Relaxed surfaces of CaS2Li2 (P-3m1)

Miller indices refer to the conventional cell with roughly a = 4.0 Å, c = 6.6 Å. A slab's termination, or an adsorbate's site, needn't be the most stable one. Unless it was free, the lattice is the bulk crystal's, which may come from another functional.

A (0001) slab (2 Ca, 4 Li and 4 S atoms), relaxed in r2SCAN+rVV10:
10
Lattice="4.004 0 0 -2.002 3.4675 0 0 0 26.5642" pbc="T T F"
Li 0 2.312 7.614
S 2.002 1.156 8.314
Ca 0 0 9.991
S 0 2.312 11.639
Li 2.002 1.156 12.468
Li 0 2.312 14.096
S 2.002 1.156 14.925
Ca 0 0 16.574
S 0 2.312 18.25
Li 2.002 1.156 18.95

A (01-11) slab (5 Ca, 10 Li and 10 S atoms), relaxed in r2SCAN+rVV10:
25
Lattice="4.004 0 0 -2.002 7.4413 0 0 0 29.0716" pbc="T T F"
Li 2.002 4.213 7.666
S 0 5.467 8.118
Ca 2.002 7.435 8.466
S 2.002 1.982 8.63
Li 0 3.258 9.284
Li 0 5.769 10.56
S 2.002 7.056 11.217
Ca 2.002 1.624 11.458
S 0 3.614 11.724
Li 2.002 4.884 12.361
Li 2.002 7.404 13.649
S 2.002 1.233 14.278
Ca 0 3.232 14.536
S 2.002 5.23 14.793
Li 0 6.5 15.423
Li 2.002 1.58 16.711
S 0 2.85 17.348
Ca 2.002 4.839 17.613
S 0 6.848 17.855
Li 0 0.694 18.512
Li 0 3.205 19.788
S 2.002 4.481 20.442
Ca 0 6.47 20.606
S 0 0.996 20.954
Li 2.002 2.25 21.405

A (01-13) slab (6 Ca, 12 Li and 12 S atoms), relaxed in r2SCAN+rVV10:
30
Lattice="4.004 0 0 -2.002 12.3111 0 0 0 26.0109" pbc="T T F"
Li 0 3.203 7.581
S 2.002 1.859 7.664
Ca 0 0.088 8.42
S 0 10.488 9.113
Li 2.002 6.065 9.441
Li 2.002 9.302 9.376
S 0 4.795 9.454
Ca 2.002 2.915 10.234
S 0 1.067 11.038
Li 0 11.962 11.076
S 2.002 7.726 11.242
Li 0 9.157 11.202
Ca 0 5.853 12.079
Li 0 2.592 12.938
S 2.002 4.029 12.866
S 0 10.621 13.145
Li 2.002 12.058 13.073
Ca 2.002 8.797 13.932
Li 2.002 5.493 14.808
S 0 6.924 14.769
Li 2.002 2.688 14.935
S 0 1.272 14.973
Ca 0 11.735 15.777
Li 0 5.348 16.635
Li 0 8.585 16.57
S 2.002 9.855 16.557
S 2.002 4.162 16.898
Ca 0 2.251 17.591
S 2.002 0.48 18.347
Li 2.002 11.447 18.43

A (01-12) slab (6 Ca, 12 Li and 12 S atoms), relaxed in r2SCAN+rVV10:
30
Lattice="4.004 0 0 0 9.5627 0 0 0 27.7587" pbc="T T F"
S 2.002 1.916 7.566
Li 0 3.19 7.72
Ca 0 0.028 7.987
Li 0 6.383 8.306
S 2.002 7.613 8.303
S 0 4.508 9.831
Li 2.002 5.907 10.086
Ca 2.002 2.508 10.288
Li 2.002 8.693 10.511
S 0 0.538 10.736
S 2.002 6.996 12.292
Li 0 8.407 12.493
Ca 0 5.031 12.672
Li 0 1.648 12.901
S 2.002 3.064 13.075
S 0 9.51 14.684
Li 2.002 1.363 14.858
Ca 2.002 7.543 15.087
Li 2.002 4.166 15.266
S 0 5.578 15.466
S 2.002 2.473 17.023
Li 0 3.88 17.248
Ca 0 0.503 17.471
Li 0 6.666 17.672
S 2.002 8.065 17.928
S 0 4.96 19.456
Li 2.002 6.191 19.453
Ca 2.002 2.983 19.772
Li 2.002 9.383 20.038
S 0 1.095 20.193

A (0001) slab (3 Ca, 6 Li and 6 S atoms), relaxed in r2SCAN+rVV10 with the first 7 atoms held:
15
Lattice="4.004 0 0 -2.002 3.4675 0 0 0 33.1482" pbc="T T F"
Li 2.002 1.156 12.47
Li 0 2.312 14.094
S 2.002 1.156 14.924
Ca 0 0 16.574
S 0 2.312 18.224
Li 2.002 1.156 19.054
Li 0 2.312 20.678
Li 0 2.312 7.614
S 2.002 1.156 8.314
Ca 0 0 9.991
S 0 2.312 11.639
S 2.002 1.156 21.509
Ca 0 0 23.158
S 0 2.312 24.834
Li 2.002 1.156 25.534
